Relaxed structures from a DFT study of In on Al's site at the threading mixed (a+c) dislocation in AlN (P63mc)

They can include metastable forms and reference structures, such as a clean host or a free molecule. Learned potentials proposed many of the starting structures, and made any amorphous part.

The defect in the dipole's cell (Al335InN336), relaxed in r2SCAN:
672
Lattice="18.421 -18.8895 1.8583 18.7425 18.8895 -2.6399 0 0 9.9566" pbc="T T T"
N 16.701 11.747 -1.473
N 22.892 11.659 -1.547
N 19.831 11.898 -1.495
Al 27.495 7.234 -1.411
N 15.285 14.515 -1.377
Al 25.962 9.857 -1.271
N 21.563 14.416 -1.288
N 18.438 14.468 -1.256
Al 24.446 7.203 -1.086
Al 13.474 9.947 -1.146
Al 26.073 4.576 -1.045
Al 15.098 7.197 -1.001
Al 22.924 9.865 -1.008
Al 24.465 12.525 -1.026
N 20.375 17.115 -0.986
N 17.285 17.178 -0.98
Al 18.223 7.173 -0.888
Al 21.398 7.163 -0.913
Al 16.599 9.915 -0.947
In 19.78 9.89 -0.905
Al 15.129 12.665 -0.942
Al 27.891 2.03 -0.767
Al 16.824 4.491 -0.796
Al 19.958 4.509 -0.77
Al 23.047 4.5 -0.84
Al 21.421 12.618 -0.828
Al 18.279 12.656 -0.801
Al 34.482 0.988 -0.654
Al 31.4 1.252 -0.679
Al 24.852 1.843 -0.668
Al 18.683 1.811 -0.575
Al 21.771 1.812 -0.597
Al 20.057 15.303 -0.588
Al 16.928 15.363 -0.612
Al 29.574 -0.485 -0.517
Al 23.593 -0.883 -0.372
Al 26.664 -0.804 -0.376
N 31.872 4.678 -0.306
Al 18.888 18.022 -0.285
Al 25.461 -3.564 -0.095
Al 9.438 0.45 -0.073
Al 33.413 3.707 -0.098
N 30.386 -4.279 -0.011
N 7.095 4.415 -0.014
Al 28.649 -3.455 0.127
Al 6.548 0.778 0.051
Al 3.488 0.869 0.056
Al 27.192 -6.241 0.198
Al 13.182 -3.687 0.236
N 28.984 4.641 0.328
N 8.836 7.103 0.308
Al 5.428 3.538 0.387
N 10.374 4.27 0.483
N 27.442 7.25 0.47
N 10.405 9.923 0.468
Al 30.354 -6.121 0.556
N 8.719 -4.667 0.63
Al 8.619 3.433 0.603
N 25.904 9.883 0.615
Al 11.772 -6.375 0.709
Al 30.554 3.87 0.728
Al 7.196 6.209 0.704
N 11.963 7.118 0.658
N 7.177 -7.275 0.788
N 26.055 4.557 0.836
N 24.417 7.209 0.803
N 13.513 9.951 0.772
N 32.625 -1.58 0.896
Al 29.021 6.4 0.886
N 15.121 7.192 0.913
N 22.848 9.885 0.89
N 24.412 12.561 0.862
Al 10.267 -9.021 0.976
Al 10.275 -3.878 0.998
N 13.677 4.408 0.966
Al 10.361 6.124 1.047
N 18.262 7.209 1.02
N 21.368 7.202 0.987
Al 27.477 9.006 1.041
N 16.659 9.924 0.966
N 15.151 12.678 0.967
Al 32.214 -3.404 1.088
N 27.939 1.954 1.116
N 16.853 4.486 1.112
N 19.975 4.501 1.13
N 23.048 4.499 1.052
N 18.284 12.632 1.104
N 21.369 12.605 1.072
Al 8.749 -6.415 1.2
N 5.819 -4.572 1.161
N 31.42 1.392 1.217
N 24.876 1.818 1.231
Al 11.933 8.975 1.204
N 19.775 9.909 1.211
N 34.489 1.045 1.252
N 12.502 1.607 1.33
N 15.608 1.754 1.317
N 18.706 1.794 1.328
N 21.795 1.796 1.303
Al 25.986 6.345 1.307
N 20.01 15.329 1.313
N 16.897 15.371 1.292
N 29.551 -0.526 1.354
Al 27.625 3.745 1.391
Al 13.552 6.256 1.421
Al 24.414 8.984 1.368
Al 13.515 11.789 1.365
N 7.79 -1.969 1.495
N 20.53 -0.913 1.54
N 23.613 -0.904 1.528
N 26.673 -0.839 1.517
Al 12.16 3.435 1.543
Al 22.935 6.299 1.542
Al 15.066 9.022 1.462
Al 22.907 11.654 1.533
N 4.721 -1.824 1.598
N 11.319 -1.335 1.632
N 14.354 -1.002 1.637
N 17.444 -0.925 1.573
Al 34.248 -0.786 1.595
Al 24.62 3.628 1.644
Al 16.706 6.306 1.597
Al 19.838 6.309 1.63
Al 18.196 9.002 1.634
Al 21.351 8.979 1.605
Al 16.688 11.731 1.588
N 18.845 18.058 1.613
N 22.322 -14.387 1.71
N 19.205 -14.337 1.724
Al 7.383 -3.75 1.724
N 22.352 -3.621 1.744
Al 31.312 -0.506 1.746
Al 15.32 3.574 1.72
Al 19.824 11.718 1.697
Al 15.254 14.463 1.685
N 19.25 -3.618 1.761
N 25.485 -3.592 1.813
N 9.413 0.483 1.79
Al 18.453 3.608 1.778
Al 21.551 3.606 1.754
N 33.388 3.789 1.772
Al 18.431 14.409 1.812
Al 21.537 14.369 1.792
Al 18.83 -17.976 1.937
N 16.151 -14.268 1.88
N 20.933 -11.685 1.874
N 24.081 -11.734 1.935
N 22.552 -9.018 1.941
N 20.945 -6.318 1.884
N 24.07 -6.32 1.926
N 16.179 -3.639 1.868
N 6.557 0.82 1.941
Al 23.379 0.915 1.945
Al 26.48 0.995 1.884
Al 29.576 1.387 1.914
N 17.837 -11.643 1.972
N 19.434 -8.991 1.963
N 17.847 -6.31 1.966
Al 4.397 -3.63 1.976
N 28.671 -3.469 2.026
Al 14.128 0.827 2.012
N 3.506 0.902 1.955
Al 17.201 0.892 1.994
Al 20.287 0.901 1.98
Al 33.032 2.009 2.025
N 16.346 -8.98 2.133
N 25.696 -9.023 2.065
N 27.22 -6.256 2.109
N 13.156 -3.762 2.103
Al 17.272 17.129 2.094
Al 20.353 17.079 2.091
Al 20.729 -15.295 2.21
N 14.77 -11.607 2.246
N 14.782 -6.344 2.187
Al 19.024 -1.806 2.215
Al 22.109 -1.803 2.193
Al 25.202 -1.763 2.208
Al 28.296 -1.626 2.209
Al 11.172 0.519 2.177
Al 17.661 -15.256 2.289
Al 15.951 -1.829 2.286
Al 9.484 -1.488 2.332
Al 6.34 -1.015 2.275
Al 3.233 -0.918 2.327
N 5.451 3.574 2.294
Al 22.474 -12.616 2.426
N 13.271 -8.974 2.449
Al 20.822 -4.508 2.385
Al 23.943 -4.496 2.412
Al 12.9 -1.973 2.396
Al 19.375 -12.58 2.45
Al 20.986 -9.901 2.516
Al 19.41 -7.199 2.53
Al 22.512 -7.21 2.503
N 30.405 -6.128 2.478
Al 17.746 -4.508 2.459
N 8.633 3.437 2.493
N 30.418 3.708 2.499
Al 16.32 -12.535 2.64
Al 17.904 -9.878 2.62
Al 24.107 -9.928 2.562
Al 25.652 -7.192 2.611
N 11.719 -6.345 2.588
Al 27.121 -4.408 2.563
Al 8.19 1.593 2.649
N 7.224 6.227 2.614
N 11.729 -11.598 2.667
Al 16.349 -7.204 2.695
Al 14.722 -4.554 2.656
Al 5.106 1.744 2.652
Al 2.021 1.806 2.653
Al 27.246 -9.943 2.758
N 10.147 -3.663 2.77
Al 31.96 4.61 2.807
N 28.962 6.361 2.767
Al 14.844 -9.856 2.88
N 10.21 -8.997 2.857
Al 28.8 -7.114 2.872
N 27.43 8.98 2.924
Al 13.298 -12.484 3.037
Al 13.3 -7.21 3.012
N 32.163 -3.426 2.968
Al 7.098 4.376 3.049
N 10.417 6.125 2.97
N 8.691 -6.363 3.08
Al 11.706 -4.557 3.104
Al 30.426 -4.292 3.075
N 11.967 8.962 3.12
N 25.933 6.311 3.194
Al 11.793 -9.856 3.266
N 27.526 3.671 3.256
N 13.58 6.24 3.332
N 24.378 8.966 3.256
N 13.54 11.796 3.282
Al 10.265 -7.249 3.45
N 12.14 3.446 3.435
Al 29.094 4.618 3.445
N 22.896 6.273 3.435
Al 8.807 7.09 3.369
N 15.083 9.018 3.371
N 22.893 11.66 3.422
N 34.215 -0.755 3.486
N 24.557 3.586 3.534
N 16.702 6.291 3.501
N 19.815 6.287 3.528
N 18.199 9.001 3.529
N 21.329 8.973 3.493
Al 10.377 9.916 3.529
N 16.698 11.749 3.495
N 7.282 -3.666 3.591
N 31.293 -0.521 3.616
N 15.297 3.553 3.625
Al 10.419 4.296 3.568
Al 27.49 7.234 3.569
N 19.826 11.718 3.587
N 15.288 14.512 3.601
Al 8.836 -4.626 3.748
N 18.418 3.582 3.681
N 21.505 3.575 3.653
Al 11.945 7.126 3.719
Al 25.944 9.855 3.705
N 18.454 14.435 3.715
N 21.55 14.39 3.685
N 18.845 -17.939 3.838
N 23.33 0.876 3.846
N 26.432 0.949 3.786
N 29.533 1.328 3.802
Al 13.49 9.946 3.831
Al 7.221 -7.257 3.886
N 4.324 -3.594 3.867
N 14.101 0.793 3.907
N 17.165 0.858 3.893
N 20.244 0.868 3.881
N 33.021 2.056 3.905
Al 26.07 4.579 3.934
Al 24.437 7.207 3.896
Al 32.627 -1.648 3.966
Al 13.653 4.449 4.027
Al 15.107 7.202 3.981
Al 16.634 9.928 4.038
Al 22.89 9.878 3.98
Al 24.462 12.523 3.954
Al 15.131 12.664 4.037
N 20.377 17.105 3.993
N 17.29 17.165 3.997
N 20.745 -15.266 4.112
N 18.983 -1.839 4.114
N 22.072 -1.836 4.094
N 25.17 -1.802 4.109
N 28.258 -1.685 4.105
N 11.154 0.55 4.052
Al 23.04 4.513 4.135
Al 18.254 7.194 4.095
Al 21.371 7.182 4.067
Al 19.783 9.897 4.087
N 17.665 -15.221 4.184
N 15.91 -1.867 4.183
N 9.426 -1.383 4.234
N 6.282 -0.963 4.177
N 3.179 -0.876 4.228
Al 27.891 2.032 4.211
Al 16.832 4.506 4.18
Al 19.959 4.512 4.21
Al 18.282 12.619 4.176
Al 21.415 12.584 4.15
N 19.374 -12.558 4.347
N 22.487 -12.592 4.328
Al 5.83 -4.597 4.258
N 20.793 -4.53 4.286
N 23.927 -4.518 4.319
N 12.88 -2.027 4.275
Al 34.482 0.989 4.324
Al 31.4 1.252 4.299
Al 24.85 1.847 4.309
N 20.981 -9.893 4.415
N 19.386 -7.207 4.426
N 22.504 -7.217 4.407
N 17.704 -4.536 4.352
Al 12.503 1.672 4.401
Al 15.591 1.785 4.391
Al 18.683 1.813 4.403
Al 21.772 1.814 4.381
Al 16.939 15.345 4.362
Al 20.058 15.291 4.391
N 16.304 -12.509 4.526
N 17.883 -9.87 4.512
N 24.118 -9.922 4.47
N 25.662 -7.204 4.524
N 14.661 -4.589 4.54
N 27.121 -4.442 4.479
Al 29.573 -0.485 4.461
N 8.139 1.656 4.54
Al 17.361 -17.031 4.565
N 16.307 -7.216 4.584
Al 7.737 -2.044 4.594
Al 20.51 -0.894 4.617
Al 23.593 -0.881 4.606
Al 26.664 -0.803 4.602
N 1.978 1.847 4.552
N 5.065 1.79 4.552
N 27.274 -9.953 4.675
Al 4.689 -1.864 4.676
Al 11.289 -1.216 4.727
Al 14.341 -0.959 4.713
Al 17.427 -0.9 4.651
N 31.873 4.679 4.673
Al 18.891 18.015 4.692
Al 19.243 -14.369 4.806
Al 22.343 -14.415 4.784
N 14.805 -9.86 4.766
N 28.832 -7.133 4.791
Al 19.237 -3.6 4.84
Al 22.332 -3.601 4.818
N 13.254 -12.499 4.915
N 13.243 -7.237 4.895
Al 25.461 -3.564 4.884
Al 9.438 0.45 4.906
Al 33.414 3.708 4.88
Al 16.211 -14.306 4.974
Al 20.948 -11.697 4.952
Al 24.076 -11.746 5.003
Al 19.445 -8.989 5.044
Al 22.547 -9.015 5.015
Al 17.853 -6.297 5.05
Al 20.937 -6.304 4.961
Al 24.053 -6.304 4.999
N 11.622 -4.637 4.972
N 30.387 -4.28 4.968
Al 16.178 -3.612 4.953
Al 6.548 0.778 5.03
Al 3.488 0.87 5.035
N 7.095 4.415 4.965
Al 17.872 -11.657 5.059
N 11.746 -9.878 5.147
Al 25.676 -9.023 5.133
Al 28.65 -3.455 5.106
Al 16.374 -8.978 5.222
Al 27.192 -6.241 5.177
Al 13.181 -3.686 5.214
Al 14.826 -11.629 5.34
N 10.208 -7.28 5.329
Al 14.804 -6.323 5.281
N 28.984 4.64 5.306
N 8.836 7.103 5.287
Al 5.428 3.538 5.365
N 27.443 7.248 5.448
N 10.403 9.922 5.445
Al 13.315 -8.986 5.544
Al 30.356 -6.123 5.534
N 10.374 4.269 5.461
N 8.717 -4.668 5.609
Al 8.619 3.433 5.581
N 11.963 7.117 5.637
N 25.909 9.881 5.589
Al 11.771 -6.376 5.687
Al 30.555 3.87 5.705
Al 7.195 6.209 5.683
N 13.509 9.95 5.747
Al 11.79 -11.626 5.766
N 7.173 -7.276 5.767
N 26.056 4.555 5.814
N 24.417 7.208 5.783
N 24.417 12.562 5.842
N 32.626 -1.581 5.873
N 13.677 4.407 5.944
Al 29.022 6.399 5.864
N 15.123 7.191 5.894
N 16.637 9.936 5.934
N 22.873 9.895 5.861
N 15.147 12.679 5.948
Al 10.261 -9.022 5.954
Al 10.273 -3.88 5.976
N 23.05 4.495 6.027
Al 10.361 6.124 6.025
N 18.265 7.182 5.987
N 21.369 7.173 5.95
Al 27.481 9.006 6.017
N 19.776 9.904 6.01
N 21.39 12.611 6.035
N 5.817 -4.574 6.139
Al 32.218 -3.405 6.067
N 27.94 1.953 6.094
N 16.851 4.481 6.087
N 19.975 4.495 6.112
N 18.264 12.639 6.068
Al 8.746 -6.417 6.179
N 34.491 1.039 6.23
N 31.421 1.39 6.196
N 24.876 1.817 6.208
Al 11.93 8.975 6.18
N 29.552 -0.527 6.332
N 12.502 1.606 6.309
N 15.607 1.752 6.294
N 18.705 1.792 6.306
N 21.795 1.794 6.282
Al 25.987 6.343 6.286
Al 24.424 8.984 6.349
Al 13.512 11.788 6.342
N 20.01 15.323 6.293
N 16.897 15.37 6.266
Al 27.625 3.744 6.37
Al 13.552 6.254 6.399
Al 15.059 9.023 6.441
N 17.32 -16.991 6.462
N 7.79 -1.97 6.473
N 20.53 -0.914 6.518
N 23.613 -0.904 6.506
N 26.673 -0.839 6.495
Al 12.159 3.435 6.521
Al 22.936 6.293 6.522
Al 18.184 8.993 6.519
Al 21.362 8.97 6.489
Al 22.914 11.656 6.516
N 4.718 -1.831 6.576
N 11.319 -1.335 6.611
N 14.354 -1.003 6.615
N 17.443 -0.925 6.551
Al 34.251 -0.794 6.571
Al 24.621 3.626 6.621
Al 16.707 6.299 6.577
Al 19.839 6.303 6.613
Al 16.683 11.733 6.57
Al 19.825 11.729 6.588
N 18.845 18.056 6.59
N 22.322 -14.386 6.688
N 19.205 -14.336 6.702
Al 7.38 -3.751 6.703
N 19.25 -3.618 6.74
N 22.352 -3.621 6.723
Al 31.313 -0.507 6.724
Al 15.319 3.572 6.698
Al 21.553 3.604 6.733
Al 15.254 14.464 6.662
N 16.179 -3.639 6.846
N 25.485 -3.592 6.791
N 9.412 0.483 6.768
Al 18.45 3.605 6.755
N 33.389 3.786 6.75
Al 18.428 14.407 6.795
Al 21.54 14.368 6.773
Al 18.83 -17.975 6.915
N 16.151 -14.267 6.859
N 20.933 -11.685 6.852
N 24.081 -11.734 6.913
N 19.434 -8.991 6.941
N 22.552 -9.018 6.919
N 17.848 -6.31 6.944
N 20.945 -6.318 6.862
N 24.07 -6.32 6.904
N 6.556 0.818 6.919
N 3.506 0.899 6.933
Al 23.379 0.914 6.923
Al 26.48 0.995 6.862
Al 29.578 1.387 6.892
N 17.837 -11.643 6.95
N 25.696 -9.023 7.043
Al 4.388 -3.64 6.95
N 28.671 -3.47 7.004
Al 14.128 0.826 6.99
Al 17.2 0.891 6.972
Al 20.287 0.9 6.958
Al 33.034 2.006 7.002
N 16.347 -8.98 7.111
N 27.22 -6.256 7.087
N 13.156 -3.762 7.081
Al 17.272 17.129 7.072
Al 20.352 17.078 7.069
Al 20.729 -15.295 7.188
N 14.77 -11.607 7.224
N 14.783 -6.344 7.165
Al 19.024 -1.807 7.193
Al 22.109 -1.803 7.171
Al 25.202 -1.763 7.186
Al 28.296 -1.626 7.187
Al 11.172 0.519 7.156
Al 17.661 -15.256 7.268
Al 15.951 -1.83 7.265
Al 9.484 -1.49 7.31
Al 6.338 -1.018 7.252
Al 3.233 -0.922 7.305
N 5.451 3.573 7.272
Al 19.375 -12.579 7.429
Al 22.474 -12.616 7.404
N 13.272 -8.974 7.427
Al 17.746 -4.508 7.437
Al 20.822 -4.508 7.364
Al 23.943 -4.496 7.39
Al 12.9 -1.973 7.374
Al 20.986 -9.901 7.494
Al 24.107 -9.928 7.54
Al 19.41 -7.199 7.508
Al 22.512 -7.21 7.481
N 30.403 -6.128 7.456
Al 27.121 -4.408 7.541
N 8.633 3.436 7.471
N 30.419 3.706 7.476
Al 16.32 -12.535 7.618
N 11.73 -11.599 7.645
Al 17.904 -9.878 7.599
Al 25.651 -7.192 7.589
N 11.72 -6.345 7.566
Al 14.722 -4.554 7.634
Al 8.19 1.592 7.627
Al 5.106 1.743 7.63
Al 2.022 1.804 7.631
N 7.223 6.226 7.592
Al 27.245 -9.943 7.736
Al 16.349 -7.204 7.674
N 10.148 -3.662 7.747
N 28.965 6.36 7.744
N 10.213 -8.997 7.834
Al 31.961 4.608 7.785
Al 14.844 -9.855 7.858
Al 28.799 -7.115 7.85
N 32.162 -3.426 7.947
N 10.414 6.124 7.947
N 27.441 8.979 7.9
Al 13.299 -12.484 8.015
Al 13.301 -7.21 7.99
Al 7.098 4.376 8.027
N 8.694 -6.363 8.058
Al 11.707 -4.557 8.081
Al 30.425 -4.292 8.052
N 11.958 8.961 8.097
Al 11.795 -9.856 8.243
N 27.529 3.669 8.234
N 25.941 6.307 8.171
N 24.414 8.962 8.235
N 13.573 6.236 8.309
Al 8.805 7.09 8.347
N 15.05 9.016 8.35
N 13.537 11.796 8.26
Al 10.267 -7.25 8.428
N 12.138 3.444 8.413
Al 29.095 4.616 8.423
N 22.913 6.248 8.416
N 18.044 8.91 8.394
N 21.475 8.885 8.354
N 34.215 -0.756 8.462
N 24.562 3.579 8.513
Al 10.417 4.296 8.545
N 16.684 6.261 8.482
N 19.814 6.292 8.518
Al 10.372 9.916 8.507
N 7.283 -3.666 8.569
N 31.293 -0.521 8.594
N 15.291 3.542 8.605
N 21.505 3.571 8.633
Al 8.837 -4.626 8.726
N 18.416 3.579 8.66
Al 11.941 7.126 8.696
N 18.846 -17.943 8.816
N 4.324 -3.594 8.841
N 23.33 0.874 8.825
N 26.433 0.947 8.765
N 29.534 1.328 8.781
Al 7.224 -7.259 8.863
Al 32.628 -1.647 8.944
N 14.099 0.788 8.886
N 17.164 0.856 8.872
N 20.243 0.866 8.859
N 33.021 2.055 8.882
N 11.153 0.549 9.031
Al 13.651 4.447 9.005
N 20.746 -15.267 9.091
N 18.982 -1.84 9.092
N 22.071 -1.837 9.072
N 25.17 -1.802 9.088
N 28.258 -1.686 9.083
N 17.666 -15.223 9.163
Al 5.832 -4.595 9.235
N 15.909 -1.868 9.161
N 9.426 -1.384 9.212
N 6.282 -0.964 9.155
N 3.179 -0.877 9.205
N 19.374 -12.559 9.325
N 22.487 -12.593 9.307
N 17.704 -4.536 9.331
N 20.793 -4.53 9.264
N 23.927 -4.519 9.298
N 12.88 -2.028 9.253
N 20.981 -9.893 9.394
N 24.117 -9.923 9.448
N 19.386 -7.208 9.404
N 22.504 -7.217 9.385
Al 12.503 1.671 9.379
Al 15.588 1.779 9.37
Al 17.362 -17.034 9.543
N 16.304 -12.51 9.504
N 17.883 -9.87 9.491
N 25.661 -7.204 9.502
N 14.661 -4.59 9.518
N 27.12 -4.442 9.457
N 8.139 1.655 9.518
N 1.978 1.846 9.53
N 5.065 1.79 9.53
N 16.307 -7.216 9.562
Al 7.737 -2.044 9.572
Al 17.427 -0.901 9.629
Al 20.51 -0.895 9.595
N 27.27 -9.953 9.653
N 14.807 -9.861 9.744
Al 4.689 -1.864 9.653
Al 11.289 -1.216 9.705
Al 14.34 -0.961 9.692
Al 19.243 -14.37 9.784
Al 22.343 -14.416 9.762
N 28.831 -7.133 9.769
Al 19.237 -3.6 9.818
Al 22.332 -3.602 9.797
N 13.256 -12.501 9.893
Al 20.948 -11.698 9.931
N 13.244 -7.237 9.874
Al 20.937 -6.305 9.94
N 11.623 -4.636 9.95
Al 16.178 -3.612 9.932
Al 16.212 -14.308 9.952
Al 17.873 -11.658 10.037
Al 24.075 -11.746 9.982
Al 19.445 -8.989 10.022
Al 22.547 -9.015 9.994
Al 17.854 -6.297 10.028
Al 24.053 -6.304 9.977
N 11.75 -9.879 10.124
Al 25.675 -9.023 10.111
Al 16.375 -8.978 10.2
Al 14.827 -11.629 10.318
N 10.21 -7.28 10.307
Al 14.804 -6.323 10.26
Al 13.317 -8.986 10.522
Al 11.792 -11.626 10.744
N 17.32 -16.992 11.44
